Relaxed point defects in SrZrSe3 (Pnma)

Each is one defect in a periodic cell, named by the atoms that it adds and removes. Nearby atoms may have rearranged, and its site needn't be the most stable one. Unless it was free, the lattice is the bulk crystal's, which may come from another functional.

Se in place of one Sr atom (Se37Sr11Zr12, charge -4), loosely relaxed in r2SCAN:
60
Lattice="-9.0463 -3.9846 0 0 -11.954 0 0 3.9846 14.5627" pbc="T T T"
Se -2.989 -10.91 0.117
Se -5.913 -8.959 0.062
Se -5.909 -5.001 0.054
Se -2.994 -3.045 0.123
Se -2.922 -6.988 0.177
Zr -7.439 -14.948 0.863
Zr -7.402 -11.001 0.868
Zr -7.498 -6.972 0.876
Se -0.117 -8.975 1.614
Se -0.117 -5.006 1.61
Se -0.193 -0.999 1.59
Sr -3.936 -12.975 2.529
Sr -3.954 -8.971 2.602
Sr -3.941 -5 2.572
Se -6.362 -10.979 3.242
Se -6.402 -3.007 3.243
Se -6.429 -6.975 3.251
Se -1.934 -10.96 4.126
Se -1.928 -6.986 4.145
Se -2.029 -3.003 4.184
Sr -8.523 -12.943 4.654
Sr -8.581 -8.956 4.676
Sr -8.589 -5.018 4.653
Se -4.709 -0.968 5.649
Se -4.697 -8.978 5.723
Se -4.713 -5.023 5.667
Zr -3.039 -10.986 6.502
Zr -3.08 -6.969 6.504
Zr -3.166 -2.993 6.597
Se -7.71 -3.002 6.881
Se -7.67 -10.924 6.962
Se -7.659 -7.015 6.983
Se -1.535 -8.968 7.476
Se -1.567 -4.968 7.507
Se -1.566 -1.033 7.526
Zr -6.124 -4.879 7.977
Zr -6.131 -1.092 7.961
Zr -6.189 -8.973 8.076
Se -4.471 -11.01 8.816
Se -4.48 -6.945 8.837
Se -4.646 -2.981 9.099
Sr -0.551 -6.978 9.778
Sr -0.458 -3.039 9.787
Sr -0.574 1.027 9.83
Se -7.388 -4.988 10.195
Se -7.397 -0.962 10.182
Se -7.159 -9.011 10.411
Se -2.227 -5.004 11.341
Se -2.251 -1.002 11.342
Se -2.615 -8.973 11.377
Se -4.963 -2.943 11.72
Sr -5.014 -6.098 11.889
Sr -5.024 0.258 11.886
Se -8.749 -11.026 13.039
Se -8.664 -6.97 13.03
Se -8.75 -2.95 13.033
Zr -1.386 -4.957 13.735
Zr -1.389 -1.021 13.713
Zr -1.469 2.965 13.651
Se -5.902 -9.006 14.448

Se in place of one Sr atom (Se37Sr11Zr12, charge +1, atomic moments summing to 0.7 μB), loosely relaxed in r2SCAN:
60
Lattice="-9.0463 -3.9846 0 0 -11.954 0 0 3.9846 14.5627" pbc="T T T"
Se -3.084 -10.965 0.243
Se -3.077 -6.98 0.218
Se -3.106 -3.009 0.231
Zr -7.473 -6.953 0.748
Zr -7.523 -15.003 0.83
Zr -7.44 -10.959 0.832
Se -0.175 -1.019 1.55
Se -0.15 -8.974 1.641
Se -0.14 -4.98 1.623
Sr -4.039 -12.961 2.599
Sr -4.068 -8.972 2.604
Sr -4.094 -4.986 2.608
Se -6.454 -10.988 3.219
Se -6.469 -6.974 3.168
Se -6.467 -2.972 3.193
Se -1.891 -2.996 4.035
Se -1.946 -10.975 4.106
Se -1.945 -6.961 4.108
Sr -8.499 -4.97 4.63
Sr -8.57 -12.961 4.718
Sr -8.499 -8.977 4.664
Se -4.7 -8.97 5.716
Se -4.685 -4.947 5.751
Se -4.684 -1.043 5.758
Zr -3.017 -10.978 6.435
Zr -3.021 -6.975 6.431
Zr -2.875 -2.997 6.37
Se -7.638 -10.899 7.044
Se -7.625 -7.028 7.04
Se -7.594 -2.988 7.068
Se -1.496 -8.972 7.458
Se -1.496 -4.981 7.51
Se -1.475 -1.01 7.489
Zr -6.035 -8.965 8.129
Zr -6.201 -5.09 8.091
Zr -6.201 -0.873 8.092
Se -4.479 -2.98 8.685
Se -4.407 -10.974 8.86
Se -4.412 -6.959 8.858
Sr -0.469 -7.02 9.786
Sr -0.409 -2.998 9.816
Sr -0.445 1.034 9.752
Se -7.206 -4.958 10.409
Se -7.195 -1.013 10.414
Se -7.157 -8.984 10.454
Se -3.625 -2.974 11.002
Se -2.681 -8.968 11.388
Se -2.51 -5.184 11.431
Se -2.504 -0.802 11.415
Sr -5.207 -6.873 11.989
Sr -5.2 0.901 11.989
Se -8.952 -10.954 13.011
Se -8.935 -6.983 13.036
Se -8.956 -3.024 12.995
Zr -1.604 2.957 13.745
Zr -1.489 -4.987 13.979
Zr -1.481 -1.027 13.976
Se -6.009 -8.977 14.362
Se -5.99 -5.002 14.411
Se -6.006 -0.99 14.377

Se in place of one Sr atom (Se37Sr11Zr12, charge -1, atomic moments summing to 0.6 μB), loosely relaxed in r2SCAN:
60
Lattice="-9.0463 -3.9846 0 0 -11.954 0 0 3.9846 14.5627" pbc="T T T"
Se -3.029 -10.969 0.193
Se -3 -6.989 0.216
Se -3.029 -3.042 0.231
Zr -7.482 -14.969 0.825
Zr -7.434 -10.991 0.841
Zr -7.426 -6.989 0.769
Se -0.118 -8.993 1.589
Se -0.089 -5.003 1.592
Se -0.134 -1.027 1.581
Sr -3.995 -12.967 2.56
Sr -3.985 -8.979 2.566
Sr -4.023 -5 2.579
Se -6.382 -10.998 3.22
Se -6.399 -6.967 3.192
Se -6.402 -2.987 3.196
Se -1.938 -10.979 4.129
Se -1.937 -6.944 4.141
Se -1.863 -2.99 4.118
Sr -8.563 -12.95 4.636
Sr -8.447 -8.957 4.624
Sr -8.461 -4.967 4.623
Se -4.689 -8.948 5.728
Se -4.681 -4.889 5.815
Se -4.679 -1.054 5.768
Zr -2.89 -2.969 6.429
Zr -3.031 -10.964 6.468
Zr -3.027 -6.954 6.479
Se -7.664 -10.875 6.976
Se -7.634 -6.986 7.047
Se -7.663 -2.991 7.005
Se -1.528 -8.956 7.492
Se -1.509 -4.959 7.538
Se -1.493 -0.99 7.522
Zr -6.291 -0.898 8.046
Zr -6.097 -8.943 8.135
Zr -6.229 -5.006 8.136
Se -4.466 -10.995 8.831
Se -4.448 -6.94 8.862
Se -4.576 -2.897 8.993
Sr -0.576 1.021 9.85
Sr -0.666 -6.967 9.885
Sr -0.469 -3.035 9.915
Se -7.44 -0.911 10.285
Se -7.252 -4.979 10.421
Se -7.136 -9.002 10.461
Se -4.709 -2.534 11.333
Se -2.69 -9.018 11.438
Se -2.439 -5.032 11.383
Se -2.357 -1.008 11.387
Sr -5.067 0.7 11.933
Sr -4.993 -6.809 12.012
Se -8.855 -11.021 13.023
Se -8.797 -7.01 13.043
Se -8.852 -2.99 13.018
Zr -1.493 -4.995 13.73
Zr -1.509 2.94 13.748
Zr -1.466 -1.052 13.822
Se -5.94 -9.011 14.371
Se -5.934 -5.015 14.449
Se -5.931 -1.015 14.445

Se in place of one Sr atom (Se37Sr11Zr12, charge -3, atomic moments summing to 0.6 μB), loosely relaxed in r2SCAN:
60
Lattice="-9.0463 -3.9846 0 0 -11.954 0 0 3.9846 14.5627" pbc="T T T"
Se -3.018 -10.923 0.12
Se -5.929 -8.961 0.058
Se -5.936 -4.991 0.06
Se -3.023 -3.032 0.13
Se -2.899 -6.983 0.223
Zr -7.462 -14.945 0.855
Zr -7.423 -10.987 0.858
Zr -7.51 -6.97 0.87
Se -0.126 -8.974 1.61
Se -0.14 -5.003 1.607
Se -0.205 -0.989 1.589
Sr -3.955 -12.968 2.523
Sr -3.973 -8.966 2.582
Sr -3.964 -4.994 2.57
Se -6.392 -10.982 3.238
Se -6.441 -6.975 3.245
Se -6.416 -2.985 3.231
Se -1.936 -10.955 4.114
Se -1.925 -6.984 4.129
Se -1.983 -2.998 4.134
Sr -8.523 -12.946 4.647
Sr -8.573 -5.001 4.634
Sr -8.56 -8.965 4.651
Se -4.69 -8.974 5.726
Se -4.695 -5.01 5.667
Se -4.691 -0.983 5.653
Zr -3.03 -10.98 6.477
Zr -3.04 -6.987 6.481
Zr -3.092 -3.002 6.529
Se -7.662 -2.998 6.93
Se -7.658 -10.914 6.976
Se -7.656 -7.023 6.983
Se -1.516 -8.972 7.489
Se -1.532 -4.981 7.484
Se -1.518 -1.014 7.474
Zr -6.145 -4.955 8.003
Zr -6.144 -1.022 7.99
Zr -6.163 -8.968 8.102
Se -4.454 -10.995 8.825
Se -4.456 -6.952 8.836
Se -4.557 -2.987 8.866
Sr -0.545 -6.975 9.833
Sr -0.447 -3.025 9.793
Sr -0.58 1.01 9.855
Se -7.322 -4.976 10.238
Se -7.348 -0.977 10.22
Se -7.135 -9 10.438
Se -2.288 -4.965 11.337
Se -2.301 -1.04 11.336
Se -2.631 -8.967 11.382
Sr -4.996 -6.273 11.941
Se -5.033 -2.958 11.882
Sr -5.012 0.318 11.934
Se -8.778 -11.014 13.016
Se -8.73 -6.969 13.023
Se -8.773 -2.957 13.01
Zr -1.414 -4.963 13.738
Zr -1.42 -1.014 13.731
Zr -1.492 2.968 13.666
Se -5.929 -8.992 14.423

Se in place of one Zr atom (Se37Sr12Zr11, charge -2), loosely relaxed in r2SCAN:
60
Lattice="-9.0463 -3.9846 0 0 -11.954 0 0 3.9846 14.5627" pbc="T T T"
Se -3.165 -3.015 0.15
Se -2.963 -10.903 0.243
Se -3.017 -7.016 0.25
Zr -7.357 -10.912 0.693
Zr -7.596 -7.019 0.875
Se -7.338 -3.001 0.996
Se -9.013 -12.965 1.489
Se -0.195 -5.06 1.558
Se -0.374 -1.332 1.625
Sr -3.985 -12.957 2.497
Sr -3.992 -5.016 2.539
Sr -3.981 -8.974 2.574
Se -6.372 -10.943 3.141
Se -6.421 -7.007 3.207
Se -6.363 -3.023 3.2
Se -1.887 -10.96 4.124
Se -1.88 -7.005 4.122
Se -1.928 -3.05 4.156
Sr -8.455 -12.953 4.574
Sr -8.477 -8.988 4.619
Sr -8.527 -5.013 4.6
Se -4.658 -8.972 5.719
Se -4.662 -4.991 5.707
Se -4.659 -1 5.71
Zr -2.983 -10.96 6.47
Zr -2.964 -6.988 6.468
Zr -2.982 -3.003 6.49
Se -7.604 -10.961 7.015
Se -7.619 -6.977 7.022
Se -7.602 -2.983 6.991
Se -1.471 -8.97 7.534
Se -1.474 -4.997 7.529
Se -1.478 -0.995 7.528
Zr -6.107 -8.961 8.088
Zr -6.118 -4.964 8.056
Zr -6.109 -0.979 8.08
Se -4.429 -10.959 8.848
Se -4.417 -6.966 8.808
Se -4.43 -2.989 8.839
Sr -0.586 -2.976 9.916
Sr -0.607 -6.975 9.998
Sr -0.655 1.011 9.952
Se -7.193 -8.946 10.411
Se -7.196 -4.953 10.394
Se -7.193 -1.002 10.422
Se -2.663 -8.97 11.442
Se -2.6 -4.93 11.391
Se -2.706 -0.979 11.417
Sr -4.98 -6.841 11.898
Sr -5.087 -2.932 11.998
Sr -5.188 -10.895 12.16
Se -8.841 -11 13.043
Se -8.906 -6.917 12.959
Se -8.913 -3.02 12.985
Zr -1.416 -5.022 13.762
Zr -1.562 -1.007 13.778
Zr -1.477 2.976 13.833
Se -5.821 -8.555 14.156
Se -5.957 -4.858 14.299
Se -5.983 -1.072 14.509

Se in place of one Zr atom (Se37Sr12Zr11, charge -1, atomic moments summing to 0.6 μB), loosely relaxed in r2SCAN:
60
Lattice="-9.0463 -3.9846 0 0 -11.954 0 0 3.9846 14.5627" pbc="T T T"
Se -3.06 -10.957 0.193
Se -3.039 -6.994 0.236
Se -3.038 -2.954 0.219
Zr -7.469 -10.924 0.784
Zr -7.479 -7.021 0.832
Se -7.464 -14.956 0.882
Se -0.119 -8.968 1.531
Se -0.183 -4.984 1.57
Se -0.106 -1.027 1.551
Sr -3.994 -12.924 2.553
Sr -3.999 -8.975 2.571
Sr -3.952 -5.001 2.561
Se -6.418 -2.992 3.103
Se -6.42 -10.94 3.178
Se -6.403 -6.998 3.199
Se -1.904 -10.958 4.121
Se -1.895 -6.987 4.12
Se -1.899 -2.979 4.116
Sr -8.508 -12.939 4.63
Sr -8.487 -8.967 4.642
Sr -8.515 -4.996 4.643
Se -4.669 -8.967 5.717
Se -4.671 -4.972 5.693
Se -4.674 -1.009 5.699
Zr -2.994 -10.96 6.466
Zr -2.984 -6.978 6.465
Zr -2.978 -2.992 6.466
Se -7.601 -2.983 7.022
Se -7.609 -10.959 7.051
Se -7.607 -6.975 7.05
Se -1.474 -8.969 7.502
Se -1.471 -4.987 7.499
Se -1.473 -0.997 7.506
Zr -6.092 -8.965 8.09
Zr -6.095 -4.969 8.074
Zr -6.091 -0.986 8.087
Se -4.413 -6.967 8.828
Se -4.403 -2.986 8.838
Se -4.408 -10.964 8.85
Sr -0.566 -6.973 9.927
Sr -0.58 -2.984 9.91
Sr -0.594 0.995 9.912
Se -7.165 -8.962 10.437
Se -7.176 -4.976 10.413
Se -7.171 -1.003 10.431
Se -2.646 -8.972 11.407
Se -2.635 -4.979 11.395
Se -2.678 -0.985 11.429
Sr -5.074 -6.962 11.979
Sr -5.084 -2.986 11.98
Sr -5.116 1.005 12.078
Se -8.875 -10.958 12.999
Se -8.906 -6.948 12.973
Se -8.891 -3.001 12.986
Zr -1.505 -5.001 13.748
Zr -1.519 -0.981 13.774
Zr -1.505 3.005 13.754
Se -5.959 -4.973 14.299
Se -5.939 -8.875 14.418
Se -5.889 -1.06 14.471

Sr in place of one Se atom (Se35Sr13Zr12, charge +2), loosely relaxed in r2SCAN:
60
Lattice="-9.0463 -3.9846 0 0 -11.954 0 0 3.9846 14.5627" pbc="T T T"
Se -2.847 -3.011 0.058
Se -3.386 -10.779 0.296
Se -3.283 -7.103 0.349
Zr -7.545 -14.875 0.774
Zr -7.512 -11.017 0.782
Zr -7.283 -6.943 1.136
Se -0.159 -1.112 1.43
Se -0.125 -4.883 1.502
Se -0.186 -8.963 1.613
Sr -4.101 -12.966 2.586
Sr -3.889 -4.934 2.645
Sr -3.863 -8.98 2.774
Se -6.45 -10.897 3.136
Se -6.447 -3.06 3.113
Se -6.306 -6.97 3.392
Se -1.901 -11.011 4.083
Se -1.898 -6.931 4.124
Se -1.913 -2.98 4.086
Sr -8.467 -12.949 4.672
Sr -8.556 -4.978 4.727
Sr -8.548 -8.986 4.772
Se -4.725 -4.984 5.739
Se -4.751 -1.019 5.7
Se -4.72 -8.962 5.754
Zr -3.082 -10.974 6.365
Zr -3.002 -3.02 6.42
Zr -2.994 -6.95 6.469
Se -7.566 -2.991 7.053
Se -7.586 -10.963 7.159
Se -7.585 -6.983 7.164
Se -1.475 -8.938 7.343
Se -1.477 -1.053 7.341
Se -1.472 -4.98 7.463
Zr -6.051 -4.985 8.118
Zr -6.054 -1.003 8.11
Zr -6.057 -8.979 8.174
Se -4.313 -10.999 8.873
Se -4.363 -6.969 8.903
Se -4.344 -2.977 8.852
Sr -0.7 0.98 9.326
Sr -0.536 -6.984 9.894
Sr -0.539 -3.025 9.896
Se -7.111 -9.015 10.515
Se -7.276 -4.848 10.459
Se -7.204 -1.09 10.471
Se -2.638 -5.056 11.414
Se -2.267 -9.129 11.463
Se -2.268 -0.889 11.491
Sr -4.719 -2.937 11.909
Sr -5.236 -6.902 11.95
Sr -4.895 1.009 12.031
Sr -8.557 -2.885 12.523
Se -8.932 -10.958 13.022
Se -8.882 -7.055 13.017
Zr -1.582 -4.99 13.806
Zr -1.807 -8.545 13.959
Zr -1.685 -1.417 13.995
Se -6.274 -4.787 14.103
Se -6.13 -1.094 14.202
Se -5.97 -9.006 14.333

Sr in place of one Se atom (Se35Sr13Zr12, charge +4), loosely relaxed in r2SCAN:
60
Lattice="-9.0463 -3.9846 0 0 -11.954 0 0 3.9846 14.5627" pbc="T T T"
Se -3.304 -10.758 0.217
Se -3.194 -7.15 0.249
Se -2.986 -3.025 0.155
Zr -7.49 -14.935 0.814
Zr -7.497 -11.013 0.839
Zr -7.279 -6.986 1.138
Se -0.145 -1.158 1.375
Se -0.125 -4.892 1.482
Se -0.139 -8.987 1.56
Sr -4.089 -12.986 2.676
Sr -3.893 -4.959 2.729
Sr -3.86 -8.993 2.793
Se -6.466 -3.082 3.142
Se -6.446 -10.907 3.153
Se -6.302 -6.994 3.382
Se -1.893 -11.025 4.05
Se -1.886 -6.955 4.101
Se -1.901 -2.989 4.071
Sr -8.501 -12.965 4.698
Sr -8.56 -8.99 4.812
Sr -8.562 -5.001 4.769
Se -4.71 -4.997 5.737
Se -4.731 -1.023 5.704
Se -4.711 -8.973 5.752
Zr -3.051 -10.976 6.358
Zr -2.978 -3.036 6.415
Zr -2.985 -6.97 6.457
Se -7.539 -3 7.057
Se -7.562 -10.971 7.15
Se -7.564 -6.984 7.168
Se -1.454 -8.949 7.333
Se -1.465 -1.054 7.338
Se -1.458 -4.994 7.451
Zr -6.024 -4.995 8.109
Zr -6.023 -1.01 8.086
Zr -6.038 -8.99 8.17
Se -4.311 -2.982 8.836
Se -4.289 -10.996 8.857
Se -4.336 -6.983 8.899
Sr -0.64 0.969 9.309
Sr -0.498 -7.007 9.817
Sr -0.508 -3.006 9.83
Se -7.126 -9.005 10.519
Se -7.229 -4.847 10.476
Se -7.15 -1.059 10.48
Se -2.566 -5.065 11.363
Se -2.244 -9.186 11.49
Se -2.261 -0.848 11.507
Sr -4.692 -2.952 11.844
Sr -5.223 -6.915 11.896
Sr -4.983 0.995 11.94
Sr -8.43 -2.829 12.503
Se -8.94 -6.972 13.038
Se -8.977 -11.057 13.05
Zr -1.467 -5.019 13.676
Zr -1.883 -8.68 13.966
Zr -1.743 -1.306 13.988
Se -6.205 -4.838 14.148
Se -6.078 -1.117 14.223
Se -5.985 -9.002 14.335

Sr in place of one Se atom (Se35Sr13Zr12, charge +3, atomic moments summing to 0.6 μB), loosely relaxed in r2SCAN:
60
Lattice="-9.0463 -3.9846 0 0 -11.954 0 0 3.9846 14.5627" pbc="T T T"
Se -2.888 -3.023 0.083
Se -3.355 -10.783 0.257
Se -3.224 -7.122 0.291
Zr -7.507 -14.94 0.797
Zr -7.495 -11.008 0.811
Zr -7.292 -6.981 1.15
Se -0.153 -1.146 1.413
Se -0.121 -4.911 1.517
Se -0.135 -8.984 1.574
Sr -4.08 -12.985 2.621
Sr -3.88 -4.956 2.673
Sr -3.862 -8.994 2.776
Se -6.436 -10.913 3.142
Se -6.447 -3.079 3.132
Se -6.302 -6.992 3.393
Se -1.889 -11.023 4.06
Se -1.888 -6.955 4.109
Se -1.902 -2.993 4.076
Sr -8.481 -12.963 4.68
Sr -8.555 -8.998 4.799
Sr -8.555 -4.995 4.75
Se -4.712 -4.997 5.734
Se -4.732 -1.027 5.689
Se -4.708 -8.971 5.75
Zr -3.056 -10.98 6.356
Zr -2.985 -3.037 6.415
Zr -2.983 -6.965 6.46
Se -7.568 -10.973 7.15
Se -7.547 -2.998 7.052
Se -7.568 -6.984 7.167
Se -1.456 -8.951 7.336
Se -1.463 -1.058 7.336
Se -1.458 -4.991 7.457
Zr -6.034 -4.989 8.116
Zr -6.022 -1.008 8.081
Zr -6.041 -8.988 8.168
Se -4.318 -2.983 8.837
Se -4.292 -11 8.856
Se -4.347 -6.979 8.896
Sr -0.664 0.963 9.323
Sr -0.511 -6.998 9.86
Sr -0.516 -3.02 9.872
Se -7.107 -9.016 10.514
Se -7.242 -4.84 10.472
Se -7.148 -1.063 10.463
Se -2.598 -5.069 11.376
Se -2.261 -9.156 11.46
Se -2.274 -0.888 11.482
Sr -5.228 -6.914 11.917
Sr -4.691 -2.955 11.869
Sr -4.936 0.992 11.972
Sr -8.476 -2.789 12.511
Se -8.931 -11.027 13.033
Se -8.884 -7.028 13.025
Zr -1.535 -5.02 13.74
Zr -1.842 -8.609 13.952
Zr -1.685 -1.368 13.973
Se -6.234 -4.812 14.133
Se -6.089 -1.122 14.227
Se -5.985 -9.021 14.346

Sr in place of one Zr atom (Se36Sr13Zr11, charge -2), relaxed in r2SCAN:
60
Lattice="-9.0463 -3.9846 0 0 -11.954 0 0 3.9846 14.5627" pbc="T T T"
Se -3.087 -6.973 0.182
Se -3.166 -3.017 0.18
Se -3.012 -10.935 0.258
Zr -7.477 -10.961 0.77
Zr -7.496 -6.974 0.76
Sr -7.493 -14.942 0.861
Se -0.154 -4.985 1.516
Se -0.259 -8.739 1.593
Se -0.286 -1.223 1.591
Sr -3.993 -12.966 2.602
Sr -3.93 -8.957 2.57
Sr -4.045 -4.976 2.597
Se -6.375 -10.925 3.148
Se -6.396 -7.004 3.148
Se -6.289 -2.984 3.459
Se -1.858 -10.957 4.14
Se -1.898 -6.947 4.154
Se -1.896 -3.013 4.16
Sr -8.423 -12.954 4.613
Sr -8.481 -8.964 4.615
Sr -8.428 -4.973 4.615
Se -4.636 -8.97 5.72
Se -4.631 -4.996 5.761
Se -4.617 -0.979 5.757
Zr -2.954 -10.959 6.484
Zr -2.963 -6.986 6.492
Zr -2.948 -2.994 6.503
Se -7.583 -10.959 7.021
Se -7.585 -6.969 7.03
Se -7.6 -2.984 7.08
Se -1.443 -8.967 7.537
Se -1.442 -4.985 7.539
Se -1.441 -0.995 7.536
Zr -6.088 -8.964 8.087
Zr -6.077 -4.97 8.083
Zr -6.082 -0.986 8.093
Se -4.396 -2.985 8.848
Se -4.406 -10.946 8.853
Se -4.403 -6.983 8.851
Sr -0.626 -6.979 9.91
Sr -0.566 -2.987 9.915
Sr -0.563 0.998 9.914
Se -7.188 -8.97 10.409
Se -7.163 -4.985 10.427
Se -7.173 -0.99 10.427
Se -2.685 -9 11.422
Se -2.645 -4.958 11.401
Se -2.655 -0.99 11.373
Sr -5.031 -6.939 11.96
Sr -5.048 -3.015 11.954
Sr -5.105 0.998 12.023
Se -8.99 -10.975 12.89
Se -8.931 -6.944 12.965
Se -8.961 -3.009 12.971
Zr -1.497 -4.978 13.773
Zr -1.599 -0.998 13.759
Zr -1.532 3.003 13.785
Se -5.912 -8.76 14.235
Se -5.95 -1.2 14.229
Se -5.977 -4.98 14.309

Sr in place of one Zr atom (Se36Sr13Zr11, charge -1, atomic moments summing to 0.7 μB), relaxed in r2SCAN:
60
Lattice="-9.0463 -3.9846 0 0 -11.954 0 0 3.9846 14.5627" pbc="T T T"
Se -3.093 -6.941 0.222
Se -3.153 -2.997 0.203
Se -3.038 -10.944 0.254
Zr -7.481 -10.944 0.765
Zr -7.51 -7.005 0.792
Sr -7.47 -14.943 0.857
Se -0.166 -4.989 1.524
Se -0.282 -8.731 1.571
Se -0.256 -1.215 1.576
Sr -3.983 -12.964 2.648
Sr -3.916 -8.961 2.612
Sr -4.014 -4.96 2.661
Se -6.392 -10.928 3.134
Se -6.391 -7.007 3.144
Se -6.297 -2.975 3.458
Se -1.857 -10.962 4.135
Se -1.894 -6.947 4.151
Se -1.886 -3.005 4.156
Sr -8.437 -12.955 4.634
Sr -8.487 -8.965 4.647
Sr -8.427 -4.969 4.634
Se -4.642 -8.971 5.72
Se -4.636 -4.997 5.761
Se -4.619 -0.979 5.758
Zr -2.956 -10.959 6.481
Zr -2.965 -6.99 6.492
Zr -2.947 -2.995 6.499
Se -7.586 -10.96 7.031
Se -7.579 -6.973 7.04
Se -7.597 -2.982 7.089
Se -1.444 -8.967 7.529
Se -1.442 -4.986 7.532
Se -1.443 -0.995 7.529
Zr -6.082 -8.97 8.092
Zr -6.075 -4.97 8.082
Zr -6.077 -0.98 8.094
Se -4.399 -6.985 8.848
Se -4.392 -2.983 8.844
Se -4.391 -10.949 8.86
Sr -0.615 -6.98 9.896
Sr -0.554 -2.988 9.889
Sr -0.55 0.997 9.888
Se -7.188 -8.97 10.416
Se -7.169 -4.991 10.426
Se -7.172 -0.987 10.432
Se -2.675 -9.002 11.419
Se -2.655 -4.955 11.4
Se -2.659 -0.995 11.386
Sr -5.053 -6.945 11.919
Sr -5.086 -3.026 11.898
Sr -5.111 1 11.984
Se -8.988 -10.971 12.902
Se -8.955 -6.949 12.971
Se -8.945 -2.996 12.971
Zr -1.583 -0.967 13.741
Zr -1.519 -4.993 13.753
Zr -1.545 2.99 13.776
Se -5.922 -8.752 14.216
Se -5.904 -1.243 14.228
Se -5.985 -4.983 14.291

Zr in place of one Se atom (Se35Sr12Zr13, charge +2), relaxed in r2SCAN:
60
Lattice="-9.0463 -3.9846 0 0 -11.954 0 0 3.9846 14.5627" pbc="T T T"
Se -3.231 -10.962 0.291
Se -3.011 -2.921 0.266
Se -3.313 -7.281 0.373
Zr -7.514 -11.013 0.723
Zr -7.473 -14.869 0.766
Zr -7.276 -6.776 0.822
Se -0.047 -4.818 1.152
Se -0.077 -1.05 1.462
Se -0.141 -9.016 1.574
Sr -4.089 -12.96 2.663
Sr -4.043 -4.977 2.703
Sr -3.947 -9.023 2.801
Se -6.499 -10.891 3.114
Se -6.445 -2.999 3.149
Se -6.39 -7.023 3.213
Se -1.875 -10.988 4.092
Se -1.886 -6.92 4.076
Se -1.886 -2.993 4.072
Sr -8.467 -12.925 4.676
Sr -8.492 -8.955 4.718
Sr -8.499 -4.984 4.676
Se -4.702 -4.946 5.738
Se -4.702 -0.979 5.735
Se -4.697 -8.939 5.762
Zr -3.006 -10.937 6.408
Zr -2.95 -6.945 6.432
Zr -2.952 -2.95 6.416
Se -7.563 -10.927 7.132
Se -7.561 -6.939 7.128
Se -7.535 -2.963 7.088
Se -1.442 -8.914 7.396
Se -1.44 -4.959 7.441
Se -1.44 -0.976 7.414
Zr -5.999 -4.955 8.067
Zr -6.051 -8.944 8.164
Zr -6.05 -0.949 8.164
Se -4.31 -10.943 8.872
Se -4.33 -6.939 8.854
Se -4.314 -2.946 8.854
Sr -0.526 1.104 9.567
Sr -0.571 -2.988 9.783
Sr -0.539 -6.939 9.896
Se -7.144 -8.914 10.5
Se -7.216 -4.885 10.486
Se -7.157 -1.017 10.513
Se -2.47 -9.015 11.437
Se -2.621 -4.968 11.407
Se -2.078 -0.733 11.524
Sr -4.925 -7.004 11.903
Sr -4.94 -2.97 11.868
Sr -5.008 1.052 11.919
Zr -8.448 -4.663 12.889
Se -8.934 -10.985 13.01
Se -0.062 -3.133 13.047
Zr -1.603 -5.056 13.827
Zr -1.683 -8.746 13.883
Se -6.051 -4.98 14.06
Zr -2.026 -1.263 14.069
Se -5.994 -8.966 14.239
Se -5.888 -0.937 14.198

Zr in place of one Se atom (Se35Sr12Zr13, charge +4), relaxed in r2SCAN:
60
Lattice="-9.0463 -3.9846 0 0 -11.954 0 0 3.9846 14.5627" pbc="T T T"
Se -3.046 -10.897 0.147
Se -3.079 -6.901 0.088
Se -3.067 -2.94 0.126
Zr -7.719 -10.89 0.381
Zr -7.612 -14.867 0.739
Zr -7.498 -6.978 0.843
Se -0.14 -5.021 1.547
Se -0.185 -0.949 1.542
Se -0.172 -8.808 1.557
Sr -3.666 -8.818 2.536
Sr -4.046 -4.965 2.46
Sr -3.615 -0.974 2.475
Se -6.427 -7.006 3.163
Se -6.52 -2.845 3.224
Se -1.947 -3.008 4.037
Se -1.899 -10.909 4.096
Se -1.91 -6.826 4.097
Sr -8.675 -5.005 4.6
Sr -8.838 -12.871 4.74
Sr -8.605 -8.851 4.709
Se -4.705 -8.905 5.608
Se -4.639 -5.103 5.631
Se -4.66 -0.643 5.554
Zr -5.818 -2.884 5.75
Zr -2.984 -10.739 6.484
Zr -2.992 -7.035 6.461
Zr -2.661 -2.963 6.499
Se -7.602 -10.84 6.903
Se -7.646 -6.948 6.989
Se -7.864 -2.951 7.114
Se -1.434 -8.871 7.541
Se -1.44 -4.974 7.493
Se -1.48 -0.898 7.463
Zr -6.114 -8.874 8.073
Zr -6.086 -5.203 8.127
Zr -6.066 -0.588 8.127
Se -4.593 -2.884 8.376
Se -4.301 -6.986 8.83
Se -4.291 -10.78 8.851
Sr -0.486 -2.927 9.765
Sr -0.545 -6.899 9.882
Sr -0.627 1.054 9.941
Se -7.144 -8.908 10.423
Se -7.142 -4.885 10.421
Se -7.16 -0.936 10.403
Se -2.637 -4.876 11.316
Se -2.649 -0.986 11.322
Se -2.619 -8.884 11.375
Sr -5.039 -6.909 11.924
Sr -5.101 -2.917 11.932
Sr -5.084 -10.887 11.973
Se -8.927 -6.923 12.786
Se -8.849 -10.872 12.966
Se -8.861 -2.95 12.974
Zr -1.626 -4.961 13.665
Zr -1.594 -0.887 13.658
Zr -1.48 3.013 13.663
Se -5.969 -4.987 14.402
Se -6.032 -0.918 14.414
Se -5.95 -8.857 14.536
